Relaxed surfaces of MnFe2Sb3 (P63/mcm)

Miller indices refer to the conventional cell with roughly a = 7.1 Å, c = 5.5 Å. A slab's termination, or an adsorbate's site, needn't be the most stable one. Unless it was free, the lattice is the bulk crystal's, which may come from another functional.

A (11-20) slab (12 Fe, 6 Mn and 18 Sb atoms, net moment 22.9 μB), relaxed in r2SCAN:
36
Lattice="5.3071 0 0 0 12.3348 0 0 0 23.8462" pbc="T T F"
Sb 1.327 3.971 7.085
Sb 1.327 8.311 7.18
Sb 1.327 0.033 7.323
Mn 0.032 6.127 8.276
Mn 2.622 6.127 8.276
Fe 0.043 10.252 8.44
Fe 2.611 10.252 8.44
Fe 0.037 2.102 8.461
Fe 2.617 2.102 8.461
Sb 3.98 12.333 9.312
Sb 3.98 4.119 9.549
Sb 3.98 8.222 9.475
Sb 1.327 2.148 10.806
Sb 1.327 6.171 10.794
Sb 1.327 10.202 10.758
Fe 0 4.166 11.923
Fe 2.654 4.166 11.923
Fe 0 8.21 11.923
Fe 2.654 8.21 11.923
Mn 0 12.332 11.923
Mn 2.654 12.332 11.923
Sb 3.98 2.148 13.04
Sb 3.98 6.171 13.052
Sb 3.98 10.202 13.088
Sb 1.327 4.119 14.297
Sb 1.327 8.222 14.371
Sb 1.327 12.333 14.534
Fe 2.691 2.102 15.385
Fe 5.27 2.102 15.385
Fe 2.696 10.252 15.406
Fe 5.264 10.252 15.406
Mn 2.685 6.127 15.571
Mn 5.275 6.127 15.571
Sb 3.98 0.033 16.523
Sb 3.98 8.311 16.667
Sb 3.98 3.971 16.762
